Relaxed point defects in Cs4GeTe4 (P-43n)

Each is one defect in a periodic cell, named by the atoms that it adds and removes. Nearby atoms may have rearranged, and its site needn't be the most stable one. Unless it was free, the lattice is the bulk crystal's, which may come from another functional.

One interstitial Ge atom (Cs32Ge9Te32, charge +3, atomic moments summing to 0.6 μB), relaxed in r2SCAN+rVV10:
73
Lattice="15.1465 0 0 0 15.1465 0 0 0 15.1465" pbc="T T T"
Ge 15.141 0.308 0.004
Ge 15.141 4.127 0.002
Ge 3.681 7.488 0.075
Cs 5.299 1.864 1.332
Te 13.226 5.911 1.299
Te 1.309 2.121 1.447
Te 5.18 5.843 1.357
Cs 9.83 12.912 1.395
Te 13.614 13.995 1.419
Te 2.522 9.202 1.62
Te 10.301 8.771 1.822
Cs 13.926 9.985 2.008
Cs 6.4 9.457 2.207
Te 8.951 1.464 2.315
Cs 8.839 5.314 2.333
Te 6.093 13.344 2.329
Cs 2.267 12.996 2.358
Cs 12.578 2.296 2.49
Cs 1.654 5.748 2.658
Ge 7.526 14.991 3.763
Te 5.887 1.311 5.147
Te 9.188 13.585 5.173
Cs 13.086 13.849 5.346
Cs 2.032 1.437 5.399
Cs 5.365 5.186 5.361
Cs 12.895 6.3 5.387
Cs 9.852 9.79 5.49
Cs 2.312 9.032 5.668
Te 13.726 10.024 5.896
Te 6.116 8.947 6.004
Te 13.563 2.437 6.063
Te 9.1 5.985 6.098
Te 1.635 12.859 6.137
Te 1.565 5.32 6.176
Cs 5.558 12.771 6.241
Cs 9.544 2.138 6.253
Ge 15.139 3.845 7.576
Ge 7.564 7.467 7.576
Ge 15.142 11.436 7.575
Cs 5.591 2.136 8.898
Cs 9.58 12.771 8.911
Te 13.567 5.319 8.977
Te 13.505 12.861 9.013
Te 1.568 2.434 9.086
Te 6.029 5.987 9.057
Te 9.015 8.947 9.145
Te 1.411 10.029 9.259
Cs 12.823 9.034 9.484
Cs 5.281 9.79 9.66
Cs 13.101 1.437 9.752
Cs 9.767 5.188 9.79
Cs 2.235 6.3 9.765
Cs 2.051 13.849 9.806
Te 9.249 1.31 10.003
Te 5.95 13.58 9.979
Ge 7.611 14.99 11.388
Cs 13.471 5.745 12.493
Cs 2.558 2.292 12.66
Te 6.186 1.463 12.835
Cs 6.291 5.308 12.819
Cs 12.869 12.998 12.794
Te 9.047 13.347 12.822
Cs 8.73 9.463 12.941
Cs 1.209 9.986 13.144
Te 4.832 8.762 13.324
Te 12.614 9.204 13.526
Te 13.83 2.121 13.704
Te 1.52 13.994 13.734
Cs 9.837 1.867 13.818
Te 1.902 5.909 13.846
Te 9.947 5.851 13.792
Cs 5.306 12.911 13.756
Ge 11.45 7.494 15.072

One interstitial Ge atom (Cs32Ge9Te32, charge +1, atomic moments summing to 0.5 μB), relaxed in r2SCAN+rVV10:
73
Lattice="15.1465 0 0 0 15.1465 0 0 0 15.1465" pbc="T T T"
Ge 0.031 7.463 0.019
Ge 11.514 7.554 0.031
Ge 0.013 15.137 0.007
Cs 9.832 13.16 1.348
Cs 5.331 1.989 1.359
Te 10.034 9.218 1.41
Te 1.518 1.448 1.52
Te 5.142 5.946 1.48
Te 1.941 8.966 1.514
Te 13.653 13.679 1.518
Te 13.039 6.121 1.688
Cs 8.911 5.557 2.241
Cs 12.893 2.244 2.273
Cs 1.528 5.065 2.255
Cs 6.308 9.572 2.271
Cs 13.58 10.067 2.306
Cs 2.267 12.863 2.251
Te 9.021 1.642 2.373
Te 6.135 13.49 2.385
Ge 7.582 15.139 3.796
Te 5.945 1.434 5.209
Te 9.226 13.696 5.2
Cs 9.833 9.85 5.337
Cs 2.047 1.323 5.358
Cs 5.345 5.28 5.357
Cs 13.123 13.808 5.363
Cs 2.251 8.911 5.507
Cs 12.91 6.213 5.576
Te 1.497 5.203 6.017
Te 13.663 9.912 6.043
Te 13.542 2.369 6.113
Te 9.082 6.087 6.054
Te 6.083 9.06 6.08
Te 1.622 12.757 6.084
Cs 9.604 2.258 6.23
Cs 5.562 12.88 6.244
Ge 0.015 3.766 7.59
Ge 7.593 7.569 7.577
Ge 0.019 11.362 7.579
Cs 5.566 2.258 8.927
Cs 9.614 12.887 8.918
Te 1.632 2.367 9.067
Te 6.102 6.081 9.096
Te 9.112 9.056 9.072
Te 1.528 9.924 9.12
Te 13.559 12.755 9.077
Te 13.691 5.212 9.165
Cs 2.277 6.221 9.595
Cs 12.945 8.909 9.661
Cs 13.126 1.316 9.815
Cs 9.847 5.283 9.793
Cs 5.364 9.849 9.821
Cs 2.055 13.813 9.8
Te 9.223 1.441 9.951
Te 5.952 13.697 9.957
Ge 7.59 15.143 11.366
Te 6.146 1.642 12.785
Te 9.049 13.501 12.774
Cs 2.275 2.261 12.902
Cs 13.658 5.047 12.924
Cs 6.291 5.552 12.912
Cs 8.894 9.59 12.882
Cs 1.64 10.085 12.865
Cs 12.918 12.85 12.913
Te 2.117 6.15 13.489
Te 1.531 13.684 13.647
Te 13.634 1.437 13.653
Te 10.063 5.974 13.674
Te 13.28 8.951 13.655
Te 5.188 9.214 13.737
Cs 9.837 2.004 13.803
Cs 5.351 13.151 13.81
Ge 3.703 7.558 15.134

Te in place of one Cs atom (Cs31Ge8Te33, charge +1), relaxed in r2SCAN+rVV10:
72
Lattice="15.1465 0 0 0 15.1465 0 0 0 15.1465" pbc="T T T"
Ge 15.065 15.098 0.157
Cs 9.734 13.088 1.345
Cs 5.249 1.97 1.389
Te 5.18 5.905 1.414
Te 9.996 9.176 1.429
Te 12.804 6.046 1.546
Te 13.561 13.566 1.541
Te 2.378 9.017 1.649
Te 1.37 1.446 1.865
Cs 13.808 9.748 1.97
Cs 1.37 5.324 2.087
Cs 8.899 5.541 2.23
Cs 6.264 9.551 2.247
Cs 12.725 2.234 2.276
Te 8.973 1.6 2.358
Cs 2.265 12.792 2.392
Te 6.074 13.467 2.356
Ge 7.499 15.127 3.782
Te 0.711 0.621 4.644
Te 5.867 1.416 5.163
Te 9.104 13.661 5.212
Cs 5.33 5.249 5.296
Cs 9.835 9.817 5.295
Cs 12.849 13.616 5.306
Cs 12.918 6.294 5.421
Cs 2.344 9.072 5.535
Te 13.792 9.991 5.902
Te 1.513 5.384 5.982
Te 13.995 2.19 6.06
Te 9.105 6.058 6.063
Te 6.113 9.076 6.07
Cs 9.564 2.222 6.204
Cs 5.455 12.926 6.233
Te 1.543 13.165 6.308
Ge 0.293 3.846 7.603
Ge 7.599 7.561 7.561
Ge 15.076 11.488 7.59
Cs 5.598 2.247 8.845
Te 13.517 4.985 8.925
Cs 9.51 12.854 8.913
Te 6.074 6.085 9.05
Te 9.134 9.039 9.049
Te 1.553 10.176 9.128
Te 13.401 12.765 9.069
Te 1.757 2.532 9.218
Cs 12.958 8.837 9.539
Cs 2.264 6.414 9.641
Cs 9.778 5.298 9.837
Cs 5.404 9.852 9.832
Cs 13.215 1.306 9.932
Te 9.255 1.436 9.942
Te 5.922 13.71 9.957
Cs 2.006 13.955 9.996
Ge 7.588 0.004 11.352
Te 6.145 1.64 12.771
Te 9.05 13.511 12.756
Cs 6.211 5.549 12.864
Cs 8.928 9.582 12.864
Cs 12.888 12.877 12.915
Cs 2.34 2.335 13.041
Cs 13.769 5.311 12.974
Cs 1.372 9.915 13.136
Te 2.3 6.151 13.53
Te 12.802 8.999 13.46
Te 9.944 5.929 13.657
Te 5.179 9.197 13.681
Te 13.731 1.552 13.786
Cs 9.836 2.02 13.801
Cs 5.372 13.1 13.792
Te 1.591 13.765 13.871
Ge 11.381 7.542 15.098
Ge 3.772 7.567 15.141

Te in place of one Cs atom (Cs31Ge8Te33, charge +3), loosely relaxed in r2SCAN+rVV10:
72
Lattice="15.1465 0 0 0 15.1465 0 0 0 15.1465" pbc="T T T"
Ge 15.093 15.135 0.503
Te 5.06 5.782 1.24
Cs 4.956 1.793 1.302
Te 9.956 9.281 1.309
Te 2.319 8.978 1.384
Cs 9.592 13.193 1.522
Te 12.733 6.148 1.564
Cs 1.258 5.255 1.699
Te 13.432 13.669 1.781
Cs 13.787 9.818 1.867
Cs 8.823 5.629 2.072
Cs 6.196 9.406 2.142
Te 1.284 1.452 2.38
Cs 12.457 2.354 2.437
Te 5.886 13.282 2.474
Te 8.469 1.709 2.633
Cs 2.103 12.681 2.632
Ge 7.094 15.042 3.908
Cs 5.379 5.086 5.11
Cs 2.381 8.838 5.135
Cs 9.709 9.877 5.142
Te 1.704 1.142 5.33
Te 5.158 1.171 5.267
Cs 12.955 6.431 5.442
Te 8.86 13.819 5.392
Cs 12.641 13.774 5.483
Te 1.479 5.267 5.645
Te 13.917 10.238 5.804
Te 9.214 6.044 5.869
Te 14.105 2.019 5.999
Te 6.056 8.854 6.004
Cs 8.956 2.295 6.388
Cs 5.485 12.595 6.433
Te 1.781 13.48 6.492
Ge 0.275 3.844 7.371
Ge 7.687 7.433 7.421
Ge 15.102 11.703 7.511
Te 2.204 10.791 8.365
Te 1.979 2.263 8.501
Te 6.278 5.859 8.915
Te 9.206 8.981 8.871
Cs 5.748 2.114 8.999
Te 13.883 5.049 9.024
Cs 9.62 12.818 9.045
Cs 2.503 6.377 9.286
Te 13.621 12.726 9.292
Cs 12.975 8.86 9.485
Cs 9.966 5.269 9.755
Cs 5.596 9.685 9.812
Cs 13.3 1.365 9.96
Te 9.366 1.395 10.096
Te 6.027 13.611 10.062
Cs 2.158 14.039 10.328
Ge 7.663 15.09 11.468
Te 6.174 1.582 12.832
Cs 2.395 2.372 12.84
Cs 6.298 5.511 12.764
Cs 8.958 9.603 12.752
Te 9.114 13.505 12.92
Cs 13.779 5.397 13.046
Cs 1.423 9.985 13.004
Te 2.34 6.189 13.191
Cs 12.91 12.987 13.166
Te 12.824 9.063 13.399
Te 9.994 5.971 13.573
Te 5.24 9.154 13.575
Cs 5.407 13.021 13.887
Cs 9.836 2.033 13.991
Te 13.96 1.744 14.141
Te 1.642 13.846 14.208
Ge 3.765 7.508 14.934
Ge 11.37 7.617 15.041

Te in place of one Cs atom (Cs31Ge8Te33, charge -1), loosely relaxed in r2SCAN+rVV10:
72
Lattice="15.1465 0 0 0 15.1465 0 0 0 15.1465" pbc="T T T"
Ge 11.193 7.539 0.106
Te 5.306 6.05 1.21
Cs 9.833 13.093 1.36
Te 1.493 1.438 1.471
Te 13.653 13.571 1.46
Cs 5.301 2.142 1.58
Te 2.229 8.984 1.636
Te 9.833 9.195 1.57
Te 12.592 6.056 1.714
Cs 1.099 5.246 1.885
Cs 13.698 9.767 2.042
Cs 2.283 12.844 2.246
Cs 12.874 2.182 2.32
Te 9.053 1.593 2.378
Cs 6.107 9.554 2.4
Te 6.161 13.483 2.396
Cs 8.706 5.538 2.647
Te 4.395 5.386 3.737
Ge 7.636 15.099 3.83
Te 9.341 13.672 5.194
Cs 2.191 1.402 5.265
Te 6.062 1.388 5.268
Cs 13.25 13.728 5.303
Cs 10.056 9.863 5.448
Cs 13.024 6.141 5.593
Cs 2.632 8.647 5.56
Te 1.494 5.077 5.898
Te 13.941 9.82 5.884
Te 1.758 12.727 6.102
Cs 9.613 2.313 6.242
Te 13.548 2.276 6.151
Te 6.371 9.268 6.164
Te 9.331 6.156 6.305
Cs 5.633 12.932 6.261
Ge 0.141 11.285 7.537
Ge 0.047 3.717 7.585
Ge 7.717 7.651 7.649
Cs 5.61 2.454 8.799
Te 1.687 2.288 9.026
Te 13.575 12.664 8.979
Cs 9.577 12.922 8.951
Te 6.128 6.208 9.075
Te 1.572 9.886 9.191
Te 13.747 5.119 9.272
Te 9.179 9.131 9.252
Cs 2.339 6.156 9.467
Cs 12.969 8.849 9.552
Cs 13.171 1.274 9.827
Cs 5.405 9.946 9.847
Cs 2.057 13.758 9.797
Te 9.246 1.513 9.994
Cs 9.883 5.371 9.993
Te 5.915 13.847 9.96
Ge 7.562 0.107 11.391
Te 6.125 1.748 12.819
Cs 6.11 5.621 12.759
Cs 12.824 12.861 12.847
Te 8.972 13.56 12.802
Cs 2.249 2.265 12.867
Cs 8.833 9.619 12.997
Cs 1.184 9.87 13.073
Cs 13.638 5.286 13.176
Te 2.243 6.184 13.42
Te 12.625 8.955 13.565
Te 1.461 13.638 13.588
Te 13.613 1.473 13.661
Te 5.082 9.308 13.707
Cs 5.287 13.259 13.834
Cs 9.811 2.047 13.867
Te 9.71 5.914 13.89
Ge 3.606 7.672 15.058
Ge 15.129 15.108 15.126

Te in place of one Cs atom (Cs31Ge8Te33, charge -3), relaxed in r2SCAN+rVV10:
72
Lattice="15.1465 0 0 0 15.1465 0 0 0 15.1465" pbc="T T T"
Ge 11.226 7.541 0.159
Cs 5.313 2.118 1.322
Cs 9.808 13.097 1.25
Te 1.467 1.469 1.47
Te 13.644 13.587 1.461
Te 2.208 9.112 1.553
Te 9.826 9.194 1.574
Te 4.892 5.975 1.782
Te 12.643 6.106 1.806
Cs 1.323 5.309 2.123
Cs 13.724 9.802 2.063
Te 9.111 1.552 2.208
Cs 2.317 12.868 2.216
Cs 12.867 2.21 2.321
Cs 6.079 9.572 2.267
Te 6.158 13.474 2.272
Cs 8.562 5.48 2.67
Ge 7.662 15.12 3.783
Te 4.624 4.611 4.602
Te 5.967 1.816 4.893
Te 9.49 13.561 5.066
Cs 2.119 1.315 5.314
Cs 13.309 13.713 5.308
Cs 10.064 9.79 5.413
Cs 2.667 8.567 5.482
Cs 13.082 6.065 5.715
Te 13.945 9.758 5.909
Te 1.802 4.875 5.975
Cs 9.568 2.263 6.077
Te 6.363 9.269 6.118
Te 1.816 12.639 6.119
Cs 5.725 13.08 6.067
Te 13.47 2.269 6.159
Te 9.28 6.119 6.362
Ge 0.164 11.221 7.548
Ge 15.115 3.774 7.663
Ge 7.68 7.674 7.675
Cs 5.481 2.664 8.572
Cs 9.62 12.981 8.821
Te 13.611 12.632 8.983
Te 1.552 2.206 9.108
Te 9.197 9.196 9.193
Te 1.582 9.821 9.198
Te 6.126 6.36 9.276
Te 13.568 5.07 9.484
Cs 2.271 6.072 9.573
Cs 12.981 8.817 9.615
Cs 13.099 1.247 9.814
Te 9.196 1.578 9.828
Cs 5.415 10.061 9.793
Cs 2.068 13.723 9.81
Te 5.913 13.932 9.761
Cs 9.801 5.414 10.064
Ge 7.546 0.157 11.224
Te 6.109 1.804 12.64
Te 8.981 13.606 12.634
Cs 12.845 12.844 12.848
Cs 2.211 2.32 12.873
Cs 8.823 9.612 12.98
Cs 6.064 5.713 13.079
Cs 1.246 9.818 13.098
Cs 13.711 5.302 13.298
Te 2.261 6.168 13.466
Te 13.586 1.457 13.648
Te 12.633 8.978 13.606
Te 5.065 9.479 13.559
Te 1.462 13.648 13.592
Cs 9.802 2.06 13.729
Cs 5.305 13.304 13.719
Te 9.762 5.906 13.939
Ge 3.77 7.664 15.112
Ge 15.121 15.121 15.125

Te in place of one Cs atom (Cs31Ge8Te33, charge -2, atomic moments summing to 0.6 μB), loosely relaxed in r2SCAN+rVV10:
72
Lattice="15.1465 0 0 0 15.1465 0 0 0 15.1465" pbc="T T T"
Ge 11.326 7.567 0.145
Cs 9.864 13.159 1.235
Cs 5.256 2.184 1.416
Te 5.2 6.088 1.388
Te 1.477 1.492 1.468
Te 9.923 9.246 1.543
Te 13.688 13.592 1.484
Te 2.32 9.083 1.592
Te 12.745 6.135 1.799
Cs 1.539 5.294 2.104
Cs 13.812 9.806 2.089
Te 9.033 1.642 2.242
Cs 2.348 12.902 2.207
Te 6.204 13.478 2.222
Cs 12.863 2.231 2.323
Cs 6.186 9.593 2.32
Cs 8.73 5.59 2.522
Ge 7.622 15.125 3.694
Te 5.885 1.44 5.024
Te 4.116 4.188 5.052
Te 9.342 13.668 5.068
Cs 1.81 1.205 5.332
Cs 13.212 13.68 5.31
Cs 10.019 9.847 5.397
Cs 2.624 8.689 5.539
Cs 12.968 6.054 5.725
Te 1.549 5.135 5.904
Te 13.896 9.742 5.949
Cs 9.459 2.314 6.106
Te 6.319 9.271 6.143
Te 1.755 12.617 6.084
Cs 5.642 12.989 6.103
Te 13.324 2.222 6.185
Te 9.199 6.14 6.267
Ge 0.129 11.223 7.561
Ge 15.038 3.699 7.676
Ge 7.673 7.685 7.664
Cs 5.502 2.616 8.575
Cs 9.599 12.979 8.818
Te 13.594 12.652 8.986
Te 1.605 2.233 9.061
Te 6.142 6.331 9.238
Te 9.21 9.194 9.169
Te 1.576 9.837 9.208
Te 13.627 5.132 9.494
Cs 2.311 6.077 9.531
Cs 12.972 8.844 9.648
Te 9.181 1.574 9.845
Cs 5.423 10.02 9.842
Cs 2.072 13.734 9.778
Te 5.918 13.908 9.789
Cs 13.09 1.25 9.856
Cs 9.846 5.407 9.986
Ge 7.545 0.142 11.251
Te 9.002 13.593 12.641
Te 6.106 1.756 12.7
Cs 2.226 2.307 12.847
Cs 6.191 5.644 12.931
Cs 8.906 9.6 12.949
Cs 12.869 12.858 12.854
Cs 1.298 9.861 13.101
Cs 13.774 5.31 13.298
Te 2.342 6.203 13.463
Te 12.727 9.008 13.609
Te 1.487 13.677 13.589
Te 13.591 1.475 13.671
Cs 9.801 2.076 13.731
Te 5.146 9.375 13.673
Cs 5.317 13.263 13.701
Te 9.868 5.945 13.887
Ge 3.772 7.667 15.094
Ge 15.136 15.137 15.13

Cs in place of one Te atom (Cs33Ge8Te31, charge +1), relaxed in r2SCAN+rVV10:
72
Lattice="15.1465 0 0 0 15.1465 0 0 0 15.1465" pbc="T T T"
Ge 0.096 0.112 0.047
Ge 3.6 7.521 0.064
Ge 11.192 7.652 0.081
Cs 0.774 5.05 0.907
Cs 5.375 1.894 1.328
Cs 9.845 13.13 1.422
Te 4.82 5.73 1.533
Te 9.741 9.24 1.544
Te 13.699 13.71 1.452
Te 1.621 1.43 1.693
Te 12.522 6.155 1.741
Te 2.019 8.7 1.753
Cs 13.585 9.885 2.13
Cs 2.273 12.695 2.194
Cs 12.78 2.232 2.261
Cs 8.731 5.562 2.28
Te 8.995 1.648 2.419
Cs 6.028 9.499 2.426
Te 6.135 13.45 2.51
Ge 7.582 0.005 3.859
Cs 1.99 4.261 4.368
Te 5.942 1.468 5.272
Te 9.264 13.767 5.285
Cs 13.22 13.851 5.297
Cs 5.666 5.269 5.361
Cs 9.756 9.903 5.396
Cs 2.146 0.697 5.463
Cs 12.781 6.241 5.635
Cs 2.19 8.742 5.685
Te 13.894 2.589 5.829
Te 13.631 9.882 6.03
Te 1.73 12.422 6.135
Te 9.096 6.151 6.186
Te 5.986 9.046 6.178
Cs 9.789 2.306 6.253
Cs 5.672 12.86 6.351
Ge 0.191 4.263 7.399
Ge 7.528 7.604 7.684
Ge 15.115 11.262 7.655
Te 1.895 2.597 8.707
Cs 5.701 2.249 9
Cs 9.66 12.889 9.003
Te 13.568 12.854 8.988
Te 6.013 6.065 9.114
Te 13.585 5.184 9.22
Te 8.964 9.123 9.185
Te 1.347 9.891 9.367
Cs 13.415 1.492 9.608
Cs 2.183 6.253 9.554
Cs 12.778 8.927 9.689
Cs 2.085 13.835 9.81
Cs 9.77 5.32 9.927
Te 9.367 1.428 9.99
Cs 5.209 9.819 9.998
Te 6.009 13.703 10.047
Ge 7.682 0.031 11.409
Cs 2.417 2.322 12.674
Te 6.27 1.706 12.812
Cs 12.941 13.085 12.849
Te 9.096 13.554 12.862
Cs 13.558 5.506 12.97
Cs 6.162 5.608 12.962
Cs 8.782 9.677 12.981
Te 2.392 6.309 13.222
Cs 1.218 9.961 13.265
Te 12.622 9.151 13.639
Te 13.887 1.777 13.728
Te 1.602 13.8 13.668
Cs 9.971 2.061 13.839
Te 9.807 6.018 13.754
Cs 5.398 13.194 13.875
Te 5.075 9.271 13.977

Cs in place of one Te atom (Cs33Ge8Te31, charge +3), relaxed in r2SCAN+rVV10:
72
Lattice="15.1465 0 0 0 15.1465 0 0 0 15.1465" pbc="T T T"
Ge 3.68 7.432 0.111
Cs 5.315 1.903 1.338
Te 1.394 1.536 1.383
Cs 9.755 13.006 1.375
Te 13.568 13.653 1.438
Te 9.934 9.104 1.481
Te 5.155 5.854 1.553
Te 12.757 6.055 1.647
Te 2.295 8.932 1.716
Cs 12.741 2.211 1.915
Cs 13.736 9.811 1.86
Cs 6.218 9.507 2.144
Cs 2.132 12.953 2.221
Cs 1.253 5.256 2.25
Cs 8.896 5.45 2.281
Te 8.993 1.518 2.417
Te 5.998 13.418 2.535
Ge 7.59 15.014 3.852
Cs 2.405 1.295 4.98
Cs 2.677 10.265 5.084
Cs 5.608 4.997 5.162
Te 9.225 13.553 5.249
Cs 13.033 13.873 5.22
Cs 9.697 9.765 5.314
Te 6.106 1.33 5.383
Te 14.281 3.214 5.37
Cs 12.489 6.603 5.429
Te 14.002 10.002 5.748
Te 5.902 8.847 5.997
Cs 9.78 2.113 6.191
Te 8.952 5.885 6.22
Cs 5.622 12.836 6.381
Te 1.446 13.351 6.398
Cs 2.365 6.875 6.634
Ge 0.018 11.482 7.537
Ge 7.378 7.432 7.593
Ge 15.015 3.828 7.657
Te 2.097 3.127 8.479
Cs 5.793 2.172 8.999
Te 5.668 6.016 8.972
Te 1.577 9.958 8.964
Cs 9.53 12.749 8.981
Te 13.439 12.663 9.045
Te 13.577 5.203 9.138
Te 8.906 8.92 9.062
Cs 12.802 8.969 9.506
Cs 13.123 1.175 9.743
Cs 5.323 9.852 9.878
Te 9.323 1.312 9.969
Cs 9.516 5.195 9.991
Te 5.928 13.648 10.021
Cs 2.038 13.842 10.012
Cs 2.151 6.519 10.417
Ge 7.633 15.043 11.414
Te 6.195 1.562 12.8
Te 9.039 13.385 12.817
Cs 2.338 2.134 12.87
Cs 8.799 9.482 12.94
Cs 12.844 12.741 12.908
Cs 6.119 5.424 12.966
Cs 13.656 5.164 13.215
Cs 1.232 9.743 13.196
Te 13.705 1.35 13.394
Te 12.669 8.867 13.412
Te 4.978 8.998 13.627
Te 1.527 13.525 13.712
Cs 9.861 1.889 13.837
Te 9.85 5.799 13.769
Te 2.158 5.851 13.89
Cs 5.358 13.001 13.875
Ge 11.299 7.464 15.141
Ge 15.114 15.084 15.063

Cs in place of one Te atom (Cs33Ge8Te31, charge -1), relaxed in r2SCAN+rVV10:
72
Lattice="15.1465 0 0 0 15.1465 0 0 0 15.1465" pbc="T T T"
Ge 3.615 7.431 0.063
Ge 11.139 7.537 0.101
Cs 0.852 4.778 0.738
Cs 5.424 1.675 1.425
Cs 9.865 12.919 1.388
Te 13.663 13.601 1.355
Te 1.643 1.276 1.591
Te 9.645 9.055 1.581
Te 12.537 6.022 1.705
Te 1.847 8.615 1.856
Te 4.622 5.205 2.043
Cs 13.507 9.81 2.142
Cs 2.297 12.533 2.091
Cs 12.885 2.161 2.219
Cs 5.842 9.134 2.242
Cs 8.546 5.361 2.326
Te 9.106 1.413 2.434
Te 6.235 13.202 2.594
Ge 7.701 14.924 3.91
Cs 1.634 5.645 4.203
Cs 13.259 13.996 5.217
Cs 2.248 1.296 5.305
Cs 9.732 9.756 5.348
Te 9.405 13.564 5.317
Te 6.14 1.238 5.377
Cs 5.526 4.967 5.646
Cs 12.697 6.335 5.622
Cs 2.31 9.319 5.603
Te 13.873 2.704 5.788
Te 13.72 10.015 6.017
Te 5.974 8.859 6.142
Te 1.67 12.898 6.132
Cs 9.875 2.182 6.225
Te 9.054 5.986 6.237
Cs 5.692 12.731 6.407
Ge 0.23 4.294 7.387
Ge 0 11.512 7.614
Ge 7.538 7.516 7.72
Te 1.876 2.653 8.81
Cs 5.73 2.295 9.027
Cs 9.658 12.889 9.031
Te 13.516 12.997 8.958
Te 9.043 9.11 9.097
Te 13.594 5.299 9.163
Te 6.085 6.107 9.334
Te 1.421 10.141 9.292
Cs 2.227 6.415 9.441
Cs 13.43 1.602 9.63
Cs 12.883 9.014 9.705
Cs 2.105 14.01 9.801
Te 9.434 1.441 9.974
Cs 9.812 5.322 9.989
Cs 5.263 9.882 10.027
Te 6.039 13.79 10.065
Ge 7.737 0.087 11.428
Cs 2.478 2.354 12.736
Te 6.37 1.823 12.81
Cs 12.96 12.985 12.801
Cs 13.58 5.501 12.912
Te 9.137 13.583 12.872
Te 2.233 6.251 13.025
Cs 8.663 9.657 12.98
Cs 5.976 5.767 13.267
Cs 1.218 9.85 13.315
Te 1.572 13.683 13.556
Te 13.9 1.684 13.659
Te 12.529 9.101 13.667
Te 9.732 5.938 13.777
Te 4.976 9.642 13.76
Cs 10.03 2.054 13.888
Cs 5.415 13.315 13.921
Ge 0.112 15.132 15.116

Cs in place of one Te atom (Cs33Ge8Te31, charge +2, atomic moments summing to 0.5 μB), relaxed in r2SCAN+rVV10:
72
Lattice="15.1465 0 0 0 15.1465 0 0 0 15.1465" pbc="T T T"
Ge 11.303 7.479 0.032
Ge 3.709 7.444 0.101
Cs 5.382 1.933 1.343
Cs 9.839 13.021 1.347
Te 1.547 1.452 1.372
Te 9.906 9.108 1.504
Te 13.683 13.61 1.451
Te 5.12 5.858 1.601
Te 12.743 6.056 1.673
Te 2.275 8.932 1.675
Cs 13.73 9.795 1.937
Cs 12.859 2.186 2.05
Cs 1.255 5.192 2.126
Cs 6.214 9.496 2.22
Cs 2.26 12.877 2.166
Cs 8.849 5.43 2.284
Te 9.081 1.52 2.385
Te 6.116 13.424 2.46
Ge 7.627 15.061 3.814
Cs 2.297 1.291 5.069
Te 14.452 3.544 5.222
Cs 2.648 9.849 5.194
Te 9.257 13.62 5.246
Cs 13.098 13.859 5.225
Te 6.081 1.422 5.258
Cs 9.709 9.8 5.308
Cs 5.163 5.169 5.443
Cs 12.255 6.558 5.499
Te 13.92 9.903 5.852
Te 8.76 5.82 6.132
Te 6.006 8.967 6.109
Cs 9.763 2.156 6.189
Te 1.519 13.134 6.24
Cs 5.616 12.898 6.301
Cs 1.006 6.707 6.635
Ge 0.038 11.427 7.544
Ge 7.46 7.467 7.633
Ge 14.819 3.32 7.762
Te 2.144 3.082 8.466
Cs 5.781 2.214 8.941
Te 9.096 8.926 9.021
Te 1.553 9.921 9.024
Te 13.498 12.746 8.987
Cs 9.563 12.767 8.955
Te 13.646 5.224 9.098
Te 5.896 6.083 9.166
Cs 12.87 8.955 9.628
Cs 2.055 13.99 9.85
Cs 9.695 5.222 9.93
Cs 5.38 9.856 9.886
Cs 13.022 1.197 9.973
Te 9.285 1.336 9.951
Te 5.94 13.653 9.978
Cs 2.303 6.438 10.247
Ge 7.62 15.055 11.385
Te 6.183 1.558 12.784
Cs 2.326 2.172 12.775
Te 9.049 13.404 12.786
Cs 8.834 9.48 12.913
Cs 12.881 12.793 12.898
Cs 6.162 5.421 13.012
Cs 13.68 5.246 13.15
Cs 1.273 9.746 13.16
Te 13.72 1.42 13.549
Te 12.675 8.939 13.496
Te 1.524 13.551 13.583
Te 5.049 9.039 13.685
Cs 9.867 1.917 13.818
Te 9.875 5.835 13.758
Te 2.226 5.915 13.774
Cs 5.346 13.03 13.84
Ge 0.047 15.071 15.072

Cs in place of one Te atom (Cs33Ge8Te31, charge -2, atomic moments summing to 0.5 μB), relaxed in r2SCAN+rVV10:
72
Lattice="15.1465 0 0 0 15.1465 0 0 0 15.1465" pbc="T T T"
Ge 3.5 7.622 0.014
Ge 11.019 7.432 0.192
Cs 0.993 4.661 0.647
Te 13.828 13.552 1.11
Te 1.867 1.165 1.306
Cs 10.01 12.708 1.372
Cs 5.601 1.676 1.576
Te 1.65 8.752 1.634
Te 9.431 8.848 1.673
Te 12.558 5.994 1.76
Cs 2.487 12.485 1.825
Cs 13.083 2.055 2.112
Cs 13.334 9.86 2.126
Te 9.332 1.271 2.415
Te 4.281 5.023 2.512
Cs 8.292 5.126 2.515
Cs 5.618 8.862 2.497
Te 6.42 13.128 2.611
Ge 7.902 14.831 3.929
Cs 0.852 5.988 4.016
Cs 2.527 1.469 5.006
Cs 13.506 13.921 5.077
Te 9.614 13.453 5.301
Te 6.423 1.241 5.401
Cs 9.575 9.631 5.417
Cs 2.195 9.353 5.506
Te 14.045 2.842 5.671
Cs 12.298 6.295 5.774
Te 1.948 12.975 5.769
Te 13.595 9.832 5.889
Cs 4.937 4.917 6.106
Cs 10.083 2.062 6.27
Te 8.646 5.749 6.421
Cs 5.768 12.748 6.427
Te 5.763 8.809 6.459
Ge 0.356 4.472 7.305
Ge 0.036 11.556 7.411
Ge 7.396 7.462 7.953
Te 2.105 2.828 8.612
Te 13.458 13.096 8.829
Cs 9.677 12.878 9.044
Cs 6.004 2.402 9.062
Te 13.687 5.314 9.17
Te 9.051 9.074 9.151
Te 1.483 10.254 9.267
Cs 2.296 6.621 9.377
Cs 2.131 14.072 9.421
Cs 13.661 1.626 9.527
Cs 12.958 9.172 9.634
Te 6.077 6.199 9.78
Te 9.58 1.403 10.097
Cs 9.84 5.332 10.108
Te 6.043 13.905 10.135
Cs 5.191 10 10.223
Ge 7.81 0.093 11.51
Cs 2.613 2.394 12.562
Cs 12.96 13.079 12.587
Te 6.509 1.875 12.917
Te 9.106 13.484 12.929
Cs 13.561 5.603 12.968
Te 2.22 6.436 12.987
Cs 8.457 9.515 13.044
Cs 0.996 9.969 13.194
Te 1.627 13.719 13.178
Te 14.02 1.757 13.543
Cs 5.885 5.703 13.642
Te 12.252 9.112 13.715
Cs 10.2 1.93 13.929
Te 9.656 5.749 13.922
Te 4.754 9.837 14.009
Cs 5.386 13.478 14.004
Ge 0.26 15.099 14.86
